Relaxed structures: P63/mmc GaSe(0001) on Fd-3m Si(100)

6 cells of GaSe(0001) on 5 of Si(100), with [11-20] along [011]; the film is strained by +2.2% and −1.7% in the plane and +0.1% along its normal. The learned potential PET-MAD placed the film on the substrate, for up to three pairs of terminations. DFT then relaxed up to 6 Å on each side of the interface, with the rest of the substrate held and the rest of the film rigid, and the same atoms of each slab alone.

The interface (36 Ga, 10 H, 36 Se and 85 Si atoms), relaxed in r2SCAN+rVV10:
167
Lattice="3.8403 0 0 0 19.2015 0 0 0 60.48" pbc="T T F"
H 1.923 1.659 7.084
H 1.923 5.5 7.084
H 1.923 9.34 7.084
H 1.923 13.18 7.084
H 1.923 17.021 7.084
H 1.915 3.691 8.234
H 1.915 7.531 8.234
H 1.915 11.371 8.234
H 1.915 15.211 8.234
H 1.915 19.052 8.234
Si 1.92 2.223 8.457
Si 1.92 6.063 8.457
Si 1.92 9.904 8.457
Si 1.92 13.744 8.457
Si 1.92 17.584 8.457
Si 3.839 1.895 9.748
Si 3.839 5.736 9.748
Si 3.839 9.576 9.748
Si 3.839 13.416 9.748
Si 3.839 17.257 9.748
Si 0 3.818 11.105
Si 0 7.658 11.105
Si 0 11.498 11.105
Si 0 15.339 11.105
Si 0 19.179 11.105
Si 1.92 0.002 12.461
Si 1.92 3.842 12.461
Si 1.92 7.683 12.461
Si 1.92 11.523 12.461
Si 1.92 15.363 12.461
Si 1.92 1.92 13.816
Si 1.92 5.76 13.816
Si 1.92 9.601 13.816
Si 1.92 13.441 13.816
Si 1.92 17.281 13.816
Si 0 1.92 15.173
Si 0 5.76 15.173
Si 0 9.601 15.173
Si 0 13.441 15.173
Si 0 17.281 15.173
Si 0 0 16.531
Si 0 3.84 16.531
Si 0 7.681 16.531
Si 0 11.521 16.531
Si 0 15.361 16.531
Si 1.92 0 17.889
Si 1.92 3.84 17.889
Si 1.92 7.681 17.889
Si 1.92 11.521 17.889
Si 1.92 15.361 17.889
Si 1.92 1.92 19.247
Si 1.92 5.76 19.247
Si 1.92 9.601 19.247
Si 1.92 13.441 19.247
Si 1.92 17.281 19.247
Si 0 1.92 20.604
Si 0 5.76 20.604
Si 0 9.601 20.604
Si 0 13.441 20.604
Si 0 17.281 20.604
Si 0 0 21.962
Si 0 3.84 21.962
Si 0 7.681 21.962
Si 0 11.521 21.962
Si 0 15.361 21.962
Si 1.92 0 23.32
Si 1.92 3.84 23.32
Si 1.92 7.681 23.32
Si 1.92 11.521 23.32
Si 1.92 15.361 23.32
Si 1.92 1.92 24.678
Si 1.92 5.76 24.678
Si 1.92 9.601 24.678
Si 1.92 13.441 24.678
Si 1.92 17.281 24.678
Si 3.84 1.927 26.038
Si 3.836 5.754 26.042
Si 0.002 9.587 26.037
Si 0.002 13.447 26.045
Si 3.839 17.277 26.042
Si 0.017 0.007 27.387
Si 3.801 3.842 27.412
Si 3.832 7.668 27.406
Si 0.03 11.509 27.381
Si 3.808 15.363 27.424
Si 1.943 0.005 28.755
Si 1.869 3.825 28.799
Si 1.909 7.666 28.793
Si 1.96 11.505 28.751
Si 1.877 15.373 28.801
Si 1.509 9.603 30.047
Si 2.31 13.431 30.02
Si 2.329 17.299 30.039
Si 1.551 1.893 30.084
Si 2.391 5.74 30.06
Se 2.93 2.644 32.594
Se 1.081 5.847 32.603
Se 2.91 9.051 32.623
Se 1.046 12.243 32.641
Se 1.034 18.634 32.617
Se 2.944 15.427 32.667
Ga 2.947 0.485 33.778
Ga 1.026 3.674 33.79
Ga 2.975 6.887 33.798
Ga 1.004 10.085 33.812
Ga 2.96 13.274 33.819
Ga 1.025 16.491 33.802
Ga 2.949 0.482 36.223
Ga 1.036 3.682 36.23
Ga 2.954 6.878 36.238
Ga 1.028 10.077 36.242
Ga 2.952 13.273 36.242
Ga 1.029 16.48 36.235
Se 2.951 2.637 37.387
Se 1.031 5.837 37.387
Se 2.951 9.037 37.387
Se 1.031 12.237 37.387
Se 2.951 15.438 37.387
Se 1.031 18.638 37.387
Se 2.954 0.472 40.659
Se 1.034 3.672 40.659
Se 2.954 6.873 40.659
Se 1.034 10.073 40.659
Se 2.954 13.273 40.659
Se 1.034 16.473 40.659
Ga 2.954 2.629 41.816
Ga 1.034 5.83 41.816
Ga 2.954 9.03 41.816
Ga 1.034 12.23 41.816
Ga 2.954 15.43 41.816
Ga 1.034 18.631 41.816
Ga 2.955 2.63 44.251
Ga 1.034 5.831 44.251
Ga 2.955 9.031 44.251
Ga 1.034 12.231 44.251
Ga 2.955 15.431 44.251
Ga 1.034 18.632 44.251
Se 2.955 0.473 45.407
Se 1.035 3.674 45.407
Se 2.955 6.874 45.407
Se 1.035 10.074 45.407
Se 2.955 13.274 45.407
Se 1.035 16.474 45.407
Se 2.951 2.64 48.681
Se 1.031 5.84 48.681
Se 2.951 9.04 48.681
Se 1.031 12.241 48.681
Se 2.951 15.441 48.681
Se 1.031 18.641 48.681
Ga 2.951 0.481 49.835
Ga 1.031 3.682 49.835
Ga 2.951 6.882 49.835
Ga 1.031 10.082 49.835
Ga 2.951 13.282 49.835
Ga 1.031 16.483 49.835
Ga 2.952 0.481 52.275
Ga 1.032 3.682 52.275
Ga 2.952 6.882 52.275
Ga 1.032 10.082 52.275
Ga 2.952 13.282 52.275
Ga 1.032 16.483 52.275
Se 2.953 2.639 53.432
Se 1.033 5.84 53.432
Se 2.953 9.04 53.432
Se 1.033 12.24 53.432
Se 2.953 15.44 53.432
Se 1.033 18.641 53.432

The strained slab of P63/mmc GaSe(0001) alone (36 Ga and 36 Se atoms), relaxed in r2SCAN+rVV10:
72
Lattice="3.8403 0 0 0 19.2015 0 0 0 34.56" pbc="T T F"
Se 2.941 2.638 6.882
Se 1.025 5.836 6.882
Se 2.943 9.036 6.882
Se 1.023 12.238 6.882
Se 2.943 15.437 6.882
Se 1.024 18.639 6.882
Ga 2.942 0.48 8.04
Ga 1.019 3.681 8.039
Ga 2.944 6.879 8.04
Ga 1.022 10.08 8.039
Ga 2.943 13.28 8.04
Ga 1.022 16.481 8.039
Ga 2.941 0.479 10.479
Ga 1.021 3.68 10.479
Ga 2.941 6.88 10.479
Ga 1.02 10.08 10.478
Ga 2.941 13.28 10.479
Ga 1.021 16.48 10.479
Se 2.941 2.638 11.633
Se 1.021 5.838 11.633
Se 2.941 9.039 11.633
Se 1.021 12.239 11.633
Se 2.941 15.439 11.633
Se 1.021 18.639 11.633
Se 2.944 0.473 14.905
Se 1.024 3.674 14.905
Se 2.944 6.874 14.905
Se 1.024 10.074 14.905
Se 2.944 13.274 14.905
Se 1.024 16.475 14.905
Ga 2.944 2.63 16.062
Ga 1.024 5.831 16.062
Ga 2.944 9.031 16.062
Ga 1.024 12.231 16.062
Ga 2.944 15.431 16.062
Ga 1.024 18.632 16.062
Ga 2.945 2.632 18.497
Ga 1.024 5.832 18.497
Ga 2.945 9.032 18.497
Ga 1.024 12.233 18.497
Ga 2.945 15.433 18.497
Ga 1.024 18.633 18.497
Se 2.945 0.474 19.653
Se 1.025 3.675 19.653
Se 2.945 6.875 19.653
Se 1.025 10.075 19.653
Se 2.945 13.275 19.653
Se 1.025 16.476 19.653
Se 2.941 2.641 22.928
Se 1.021 5.841 22.928
Se 2.941 9.042 22.928
Se 1.021 12.242 22.928
Se 2.941 15.442 22.928
Se 1.021 18.642 22.928
Ga 2.941 0.483 24.081
Ga 1.021 3.683 24.081
Ga 2.941 6.883 24.081
Ga 1.021 10.083 24.081
Ga 2.941 13.284 24.081
Ga 1.021 16.484 24.081
Ga 2.942 0.483 26.521
Ga 1.022 3.683 26.521
Ga 2.942 6.883 26.521
Ga 1.022 10.084 26.521
Ga 2.942 13.284 26.521
Ga 1.022 16.484 26.521
Se 2.943 2.641 27.678
Se 1.023 5.841 27.678
Se 2.943 9.041 27.678
Se 1.023 12.241 27.678
Se 2.943 15.442 27.678
Se 1.023 18.642 27.678
